Relaxed structures: Na4ZnAs2

Biaxial strain was applied to Na4ZnAs2 in the (0001) plane. Positive strain is tensile. Indices refer to the conventional cell of the ordered crystal (R-3m). The atoms and the rest of the lattice relaxed, so that the only stress is the imposed one.

Na4ZnAs2 (R-3m), relaxed in WC (SIESTA):
{"group": "R-3m", "cell": {"a": 5.082, "c": 25.133}, "sites": [["As", "6c", 0, 0, 0.0918], ["Na", "6c", 0, 0, 0.2097], ["Na", "6c", 0, 0, 0.3955], ["Zn", "3a", 0, 0, 0]]}

Na4ZnAs2 (R-3m), -0.8% biaxial strain in the (0001) plane, relaxed in HSE06 (our DFT code):
{"group": "R-3m", "cell": {"a": 5.067, "c": 25.363}, "sites": [["As", "6c", 0, 0, 0.0907], ["Na", "6c", 0, 0, 0.2083], ["Na", "6c", 0, 0, 0.3992], ["Zn", "3a", 0, 0, 0]]}

Na4ZnAs2 (R-3m), -0.8% biaxial strain in the (0001) plane, relaxed in PBEsol (our DFT code):
{"group": "R-3m", "cell": {"a": 5.03, "c": 25.092}, "sites": [["As", "6c", 0, 0, 0.0909], ["Na", "6c", 0, 0, 0.2089], ["Na", "6c", 0, 0, 0.3949], ["Zn", "3a", 0, 0, 0]]}

Na4ZnAs2 (R-3m), -0.8% biaxial strain in the (0001) plane, relaxed in r2SCAN (our DFT code):
{"group": "R-3m", "cell": {"a": 5.038, "c": 25.181}, "sites": [["As", "6c", 0, 0, 0.0905], ["Na", "6c", 0, 0, 0.2083], ["Na", "6c", 0, 0, 0.3955], ["Zn", "3a", 0, 0, 0]]}

Na4ZnAs2 (R-3m), -1.6% biaxial strain in the (0001) plane, relaxed in HSE06 (our DFT code):
{"group": "R-3m", "cell": {"a": 5.026, "c": 25.426}, "sites": [["As", "6c", 0, 0, 0.0905], ["Na", "6c", 0, 0, 0.208], ["Na", "6c", 0, 0, 0.3985], ["Zn", "3a", 0, 0, 0]]}

Na4ZnAs2 (R-3m), -1.6% biaxial strain in the (0001) plane, relaxed in PBEsol (our DFT code):
{"group": "R-3m", "cell": {"a": 4.989, "c": 25.156}, "sites": [["As", "6c", 0, 0, 0.0907], ["Na", "6c", 0, 0, 0.2086], ["Na", "6c", 0, 0, 0.3941], ["Zn", "3a", 0, 0, 0]]}

Na4ZnAs2 (R-3m), -1.6% biaxial strain in the (0001) plane, relaxed in r2SCAN (our DFT code):
{"group": "R-3m", "cell": {"a": 4.997, "c": 25.24}, "sites": [["As", "6c", 0, 0, 0.0903], ["Na", "6c", 0, 0, 0.208], ["Na", "6c", 0, 0, 0.3949], ["Zn", "3a", 0, 0, 0]]}

Na4ZnAs2 (R-3m), -2.4% biaxial strain in the (0001) plane, relaxed in HSE06 (our DFT code):
{"group": "R-3m", "cell": {"a": 4.985, "c": 25.491}, "sites": [["As", "6c", 0, 0, 0.0903], ["Na", "6c", 0, 0, 0.2077], ["Na", "6c", 0, 0, 0.3977], ["Zn", "3a", 0, 0, 0]]}

Na4ZnAs2 (R-3m), -2.4% biaxial strain in the (0001) plane, relaxed in PBEsol (our DFT code):
{"group": "R-3m", "cell": {"a": 4.949, "c": 25.224}, "sites": [["As", "6c", 0, 0, 0.0904], ["Na", "6c", 0, 0, 0.2082], ["Na", "6c", 0, 0, 0.3934], ["Zn", "3a", 0, 0, 0]]}

Na4ZnAs2 (R-3m), -2.4% biaxial strain in the (0001) plane, relaxed in r2SCAN (our DFT code):
{"group": "R-3m", "cell": {"a": 4.957, "c": 25.3}, "sites": [["As", "6c", 0, 0, 0.0901], ["Na", "6c", 0, 0, 0.2077], ["Na", "6c", 0, 0, 0.3942], ["Zn", "3a", 0, 0, 0]]}

Na4ZnAs2 (R-3m), -2.4% biaxial strain in the (0001) plane, relaxed in WC (SIESTA):
{"group": "R-3m", "cell": {"a": 4.96, "c": 25.339}, "sites": [["As", "6c", 0, 0, 0.0911], ["Na", "6c", 0, 0, 0.2085], ["Na", "6c", 0, 0, 0.3934], ["Zn", "3a", 0, 0, 0]]}

Na4ZnAs2 (R-3m), -2.4% biaxial strain in the (0001) plane, other dimensions held, relaxed in HSE06 (our DFT code):
{"group": "R-3m", "cell": {"a": 4.985, "c": 25.302}, "sites": [["As", "6c", 0, 0, 0.0907], ["Na", "6c", 0, 0, 0.2079], ["Na", "6c", 0, 0, 0.3979], ["Zn", "3a", 0, 0, 0]]}

Na4ZnAs2 (R-3m), -2.4% biaxial strain in the (0001) plane, other dimensions held, relaxed in PBEsol (our DFT code):
{"group": "R-3m", "cell": {"a": 4.949, "c": 25.029}, "sites": [["As", "6c", 0, 0, 0.0909], ["Na", "6c", 0, 0, 0.2085], ["Na", "6c", 0, 0, 0.3936], ["Zn", "3a", 0, 0, 0]]}

Na4ZnAs2 (R-3m), -2.4% biaxial strain in the (0001) plane, other dimensions held, relaxed in r2SCAN (our DFT code):
{"group": "R-3m", "cell": {"a": 4.957, "c": 25.125}, "sites": [["As", "6c", 0, 0, 0.0905], ["Na", "6c", 0, 0, 0.2079], ["Na", "6c", 0, 0, 0.3943], ["Zn", "3a", 0, 0, 0]]}
